Relaxed structures from a DFT study of Sc in place of Ga paired with a vacancy of N at the 180° domain wall on (10-10) in wurtzite GaN

They can include metastable forms and reference structures, such as a clean host or a free molecule. Learned potentials proposed many of the starting structures, and made any amorphous part.

The defect with the wall at one place (Ga107N107Sc, charge +1), relaxed in r2SCAN+rVV10:
215
Lattice="10.3488 0 0 0 9.5308 0 0.0003 1.5883 24.8542" pbc="T T T"
N 2.863 2.295 0.973
Ga 4.842 2.295 0.98
N 8.037 2.295 0.974
Ga 10.017 2.294 0.978
N 2.863 5.472 0.973
Ga 4.842 5.472 0.98
N 8.037 5.471 0.974
Ga 10.016 5.472 0.978
N 2.863 8.649 0.973
Ga 4.842 8.649 0.98
N 8.037 8.649 0.974
Ga 10.016 8.649 0.979
Ga 2.236 0.706 1.848
Ga 7.41 0.706 1.849
Ga 2.236 3.883 1.847
Ga 7.41 3.883 1.849
Ga 2.236 7.06 1.848
Ga 7.41 7.06 1.849
N 0.295 0.706 1.866
N 5.47 0.706 1.869
N 0.295 3.883 1.864
N 5.47 3.883 1.868
N 0.295 7.06 1.866
N 5.47 7.06 1.868
N 2.872 0.706 3.696
Ga 4.817 0.706 3.699
N 8.046 0.706 3.699
Ga 9.992 0.707 3.696
N 2.873 3.883 3.695
Ga 4.817 3.883 3.699
N 8.046 3.883 3.701
Ga 9.992 3.883 3.693
N 2.872 7.06 3.696
Ga 4.817 7.06 3.699
N 8.046 7.06 3.699
Ga 9.992 7.06 3.696
N 0.285 2.297 4.608
Ga 2.235 2.296 4.602
N 5.46 2.294 4.615
Ga 7.408 2.294 4.605
N 0.285 5.47 4.608
Ga 2.236 5.471 4.602
N 5.46 5.472 4.615
Ga 7.408 5.472 4.605
N 0.285 8.649 4.61
Ga 2.235 8.649 4.601
N 5.459 8.649 4.616
Ga 7.408 8.648 4.603
N 2.871 2.296 6.446
Ga 4.818 2.297 6.441
Ga 9.995 2.301 6.432
N 2.871 5.47 6.446
Ga 4.818 5.47 6.441
Ga 9.995 5.465 6.432
N 2.869 8.648 6.447
Ga 4.816 8.649 6.442
Ga 9.996 8.649 6.434
N 8.045 2.294 6.456
N 8.045 5.473 6.456
N 8.045 8.648 6.453
N 0.281 0.714 7.346
Ga 2.231 0.709 7.348
Ga 7.401 0.705 7.348
N 0.281 7.053 7.346
Ga 2.231 7.058 7.348
Ga 7.401 7.061 7.348
N 5.457 0.705 7.368
N 0.282 3.883 7.364
Ga 2.232 3.883 7.355
N 5.456 3.883 7.367
Ga 7.402 3.883 7.358
N 5.457 7.061 7.368
N 2.866 0.711 9.194
Ga 4.807 0.722 9.19
N 8.045 0.697 9.221
Ga 10.007 0.719 9.167
N 2.866 3.883 9.2
Ga 4.814 3.883 9.193
N 8.045 3.883 9.202
Ga 9.997 3.883 9.192
Ga 4.807 7.045 9.19
Ga 10.007 7.047 9.167
N 2.866 7.055 9.194
N 8.045 7.069 9.221
N 0.29 8.649 10.045
N 0.277 2.293 10.118
Ga 2.226 2.297 10.107
N 5.454 2.296 10.117
Ga 7.394 2.301 10.104
N 0.277 5.473 10.118
Ga 2.226 5.469 10.107
N 5.454 5.471 10.117
Ga 7.394 5.465 10.104
Ga 2.231 8.649 10.085
N 5.429 8.649 10.122
Ga 7.336 8.648 10.051
N 2.878 2.295 11.947
N 8.049 2.271 11.942
N 2.878 5.472 11.947
N 8.049 5.495 11.942
N 2.84 8.648 11.946
Ga 4.817 2.3 11.955
Ga 9.999 2.313 11.963
Ga 4.817 5.466 11.955
Ga 9.999 5.453 11.963
Ga 4.777 8.649 11.962
Sc 9.923 8.648 11.958
N 0.269 3.883 12.848
Ga 2.253 3.883 12.84
N 5.45 3.883 12.839
Ga 7.422 3.883 12.84
N 5.437 7.071 12.836
Ga 7.391 7.089 12.824
N 5.436 10.226 12.836
Ga 7.392 10.208 12.823
N 0.266 7.011 12.888
Ga 2.253 7.047 12.852
N 0.266 10.286 12.888
Ga 2.253 10.25 12.852
Ga 0.346 3.883 14.797
N 2.324 3.883 14.776
Ga 5.518 3.883 14.79
N 7.5 3.883 14.769
Ga 0.362 7.046 14.827
N 2.335 7.062 14.785
Ga 5.512 7.063 14.795
N 7.498 7.071 14.758
N 2.335 10.235 14.785
Ga 5.512 10.235 14.795
N 7.498 10.227 14.758
Ga 0.362 10.251 14.827
Ga 2.953 2.299 15.668
N 4.895 2.294 15.668
Ga 8.129 2.295 15.655
N 10.065 2.302 15.687
Ga 2.953 5.468 15.668
N 4.895 5.472 15.668
Ga 8.129 5.471 15.655
N 10.065 5.464 15.687
Ga 2.955 8.649 15.674
N 4.896 8.649 15.673
Ga 8.129 8.649 15.67
N 10.069 8.649 15.677
Ga 0.368 2.299 17.529
N 2.314 2.296 17.503
Ga 5.543 2.294 17.516
N 7.488 2.291 17.489
Ga 0.368 5.468 17.529
N 2.314 5.471 17.503
Ga 5.543 5.472 17.516
N 7.488 5.475 17.489
Ga 0.369 8.649 17.526
N 2.314 8.649 17.505
Ga 5.543 8.649 17.521
N 7.488 8.649 17.498
Ga 2.951 3.883 18.424
N 4.901 3.883 18.416
Ga 8.123 3.883 18.414
N 10.071 3.883 18.427
Ga 2.95 7.059 18.424
N 4.899 7.059 18.418
Ga 8.125 7.059 18.42
N 10.074 7.059 18.422
Ga 2.95 10.238 18.424
N 4.899 10.238 18.418
Ga 8.125 10.238 18.42
N 10.074 10.238 18.422
N 7.485 3.883 20.246
N 7.485 7.06 20.25
N 7.485 10.238 20.25
Ga 0.361 3.883 20.268
N 2.311 3.883 20.254
Ga 5.535 3.883 20.261
Ga 0.361 7.06 20.265
N 2.311 7.06 20.254
Ga 5.535 7.06 20.262
Ga 0.361 10.237 20.265
N 2.311 10.238 20.254
Ga 5.535 10.237 20.262
Ga 2.953 2.295 21.166
N 4.899 2.295 21.169
Ga 8.127 2.295 21.163
N 10.072 2.294 21.172
Ga 2.953 5.472 21.166
N 4.899 5.471 21.169
Ga 8.127 5.471 21.163
N 10.072 5.472 21.172
Ga 2.953 8.649 21.166
N 4.899 8.649 21.169
Ga 8.127 8.649 21.164
N 10.072 8.649 21.171
Ga 0.361 2.294 23.017
N 2.301 2.295 23
Ga 5.535 2.295 23.015
N 7.476 2.295 22.997
Ga 0.361 5.472 23.017
N 2.301 5.472 23
Ga 5.535 5.471 23.015
N 7.476 5.471 22.997
Ga 0.361 8.649 23.017
N 2.301 8.649 22.999
Ga 5.535 8.649 23.015
N 7.476 8.649 22.998
Ga 2.929 3.883 23.885
N 4.909 3.883 23.893
Ga 8.103 3.883 23.884
N 10.082 3.883 23.893
Ga 2.929 7.06 23.884
N 4.909 7.06 23.893
Ga 8.103 7.06 23.884
N 10.082 7.06 23.893
Ga 2.929 10.237 23.885
N 4.909 10.237 23.893
Ga 8.103 10.237 23.884
N 10.082 10.237 23.893

The defect with the wall at one place (Ga107N107Sc, charge +1), relaxed in r2SCAN+rVV10:
215
Lattice="10.3488 0 0 0 9.5308 0 0.0003 1.5883 24.8542" pbc="T T T"
N 2.865 2.295 0.973
Ga 4.843 2.295 0.98
N 8.038 2.295 0.974
Ga 10.017 2.294 0.979
N 2.865 5.472 0.973
Ga 4.843 5.472 0.98
N 8.038 5.471 0.974
Ga 10.017 5.472 0.979
N 2.865 8.649 0.973
Ga 4.843 8.649 0.98
N 8.038 8.649 0.973
Ga 10.017 8.648 0.98
Ga 2.237 0.706 1.848
Ga 7.411 0.706 1.849
Ga 2.237 3.883 1.847
Ga 2.237 7.06 1.848
Ga 7.411 7.06 1.849
N 0.296 0.706 1.866
N 5.471 0.706 1.869
N 0.296 3.883 1.864
N 5.471 3.883 1.869
Ga 7.411 3.883 1.851
N 0.296 7.06 1.866
N 5.471 7.06 1.868
N 2.872 0.706 3.696
Ga 4.817 0.706 3.699
N 8.047 0.706 3.699
Ga 9.992 0.707 3.697
N 2.873 3.883 3.695
Ga 4.818 3.883 3.7
N 8.046 3.883 3.702
Ga 9.992 3.883 3.694
N 2.872 7.06 3.696
Ga 4.817 7.06 3.699
N 8.047 7.06 3.699
Ga 9.992 7.06 3.697
N 0.285 2.296 4.608
Ga 2.236 2.295 4.602
N 5.46 2.294 4.615
Ga 7.409 2.293 4.607
N 0.285 5.47 4.608
Ga 2.236 5.471 4.602
N 5.46 5.472 4.615
Ga 7.409 5.473 4.607
N 0.285 8.648 4.61
Ga 2.235 8.649 4.602
N 5.46 8.649 4.617
Ga 7.409 8.649 4.605
N 2.871 2.296 6.446
Ga 4.818 2.296 6.441
Ga 9.993 2.3 6.432
N 2.87 5.471 6.445
Ga 4.818 5.471 6.441
Ga 9.993 5.466 6.432
N 2.868 8.649 6.447
Ga 4.815 8.649 6.442
Ga 9.995 8.649 6.435
N 8.043 2.292 6.458
N 8.043 5.475 6.458
N 8.045 8.649 6.454
N 0.28 0.713 7.348
N 0.28 7.053 7.348
Ga 2.231 0.708 7.35
N 5.457 0.705 7.369
Ga 7.401 0.702 7.356
N 0.281 3.883 7.362
Ga 2.231 3.883 7.354
N 5.456 3.883 7.366
Ga 7.402 3.883 7.358
Ga 2.231 7.058 7.35
N 5.456 7.061 7.369
Ga 7.401 7.064 7.356
N 2.866 0.711 9.195
Ga 4.808 0.718 9.189
N 8.042 0.694 9.226
Ga 10.001 0.718 9.167
N 2.865 3.883 9.197
Ga 4.812 3.883 9.189
N 8.044 3.883 9.202
Ga 9.994 3.883 9.188
Ga 4.808 7.048 9.189
Ga 10.001 7.048 9.167
N 2.866 7.056 9.195
N 8.042 7.072 9.226
N 0.276 2.294 10.116
Ga 2.228 2.297 10.11
N 5.453 2.296 10.116
Ga 7.397 2.3 10.107
N 0.276 5.472 10.116
Ga 2.228 5.469 10.11
N 5.453 5.47 10.116
Ga 7.397 5.466 10.107
N 0.289 8.649 10.051
Ga 2.234 8.649 10.091
N 5.432 8.649 10.125
Ga 7.351 8.648 10.104
N 2.867 2.299 11.948
Ga 4.811 2.303 11.944
N 8.039 2.274 11.947
N 2.867 5.468 11.948
Ga 4.811 5.463 11.944
N 8.039 5.492 11.947
Ga 10.001 2.313 11.953
Ga 10.001 5.453 11.953
N 2.831 8.649 11.95
Ga 4.775 8.649 11.953
Sc 9.931 8.649 11.955
N 0.277 3.883 12.874
Ga 2.225 3.883 12.866
N 5.454 3.883 12.867
Ga 7.393 3.883 12.869
N 0.292 7.006 12.906
Ga 2.233 7.043 12.875
N 5.433 7.067 12.864
Ga 7.352 7.063 12.858
N 5.432 10.23 12.864
Ga 7.352 10.233 12.858
N 0.292 10.291 12.906
Ga 2.233 10.254 12.875
N 2.875 3.883 14.698
Ga 4.815 3.883 14.718
N 8.055 3.883 14.688
Ga 9.998 3.883 14.726
Ga 10.003 7.046 14.747
N 2.877 7.059 14.705
Ga 4.813 7.062 14.731
N 8.053 7.075 14.668
N 2.878 10.238 14.705
Ga 4.813 10.235 14.731
N 8.053 10.222 14.667
Ga 10.003 10.251 14.747
N 0.269 2.303 15.615
Ga 2.251 2.298 15.599
N 5.451 2.295 15.587
Ga 7.424 2.297 15.58
N 0.269 5.463 15.615
Ga 2.251 5.469 15.599
N 5.451 5.472 15.588
Ga 7.424 5.47 15.58
N 0.269 8.649 15.601
Ga 2.252 8.649 15.597
N 5.45 8.649 15.594
Ga 7.424 8.649 15.592
N 2.328 2.295 17.532
Ga 5.522 2.294 17.542
N 7.504 2.291 17.513
N 2.328 5.471 17.532
Ga 5.522 5.472 17.542
N 7.504 5.475 17.514
N 2.326 8.649 17.529
Ga 5.521 8.649 17.547
N 7.503 8.649 17.521
Ga 0.349 2.298 17.56
Ga 0.349 5.468 17.561
Ga 0.349 8.648 17.555
Ga 2.956 3.883 18.416
N 4.897 3.883 18.419
Ga 8.128 3.883 18.405
N 10.066 3.883 18.434
Ga 2.954 7.06 18.415
N 4.895 7.059 18.421
Ga 8.129 7.06 18.411
N 10.068 7.06 18.428
Ga 2.954 10.237 18.415
N 4.895 10.238 18.421
Ga 8.129 10.237 18.411
N 10.068 10.237 18.428
N 7.489 3.883 20.244
N 7.489 7.06 20.247
N 7.489 10.237 20.247
Ga 0.369 3.883 20.276
N 2.316 3.883 20.253
Ga 5.543 3.883 20.267
Ga 0.369 7.06 20.273
N 2.315 7.06 20.252
Ga 5.543 7.06 20.268
Ga 0.369 10.237 20.273
N 2.315 10.237 20.252
Ga 5.543 10.237 20.268
Ga 2.955 2.295 21.164
N 4.902 2.295 21.169
Ga 8.13 2.295 21.16
N 10.076 2.294 21.173
Ga 2.955 5.472 21.164
N 4.902 5.471 21.169
Ga 8.13 5.471 21.16
N 10.076 5.472 21.173
Ga 2.955 8.649 21.164
N 4.902 8.649 21.169
Ga 8.129 8.649 21.161
N 10.075 8.649 21.172
Ga 0.364 2.294 23.019
N 2.304 2.295 22.999
Ga 5.539 2.295 23.017
N 7.479 2.295 22.996
Ga 0.364 5.472 23.02
N 2.304 5.472 22.999
Ga 5.539 5.471 23.017
N 7.479 5.471 22.996
Ga 0.364 8.649 23.019
N 2.304 8.649 22.999
Ga 5.539 8.649 23.017
N 7.479 8.649 22.997
Ga 2.932 3.883 23.884
N 4.911 3.883 23.893
Ga 8.105 3.883 23.884
N 10.085 3.883 23.893
Ga 2.932 7.06 23.884
N 4.911 7.06 23.893
Ga 8.105 7.06 23.884
N 10.084 7.06 23.894
Ga 2.932 10.237 23.884
N 4.911 10.237 23.893
Ga 8.105 10.237 23.884
N 10.085 10.237 23.894
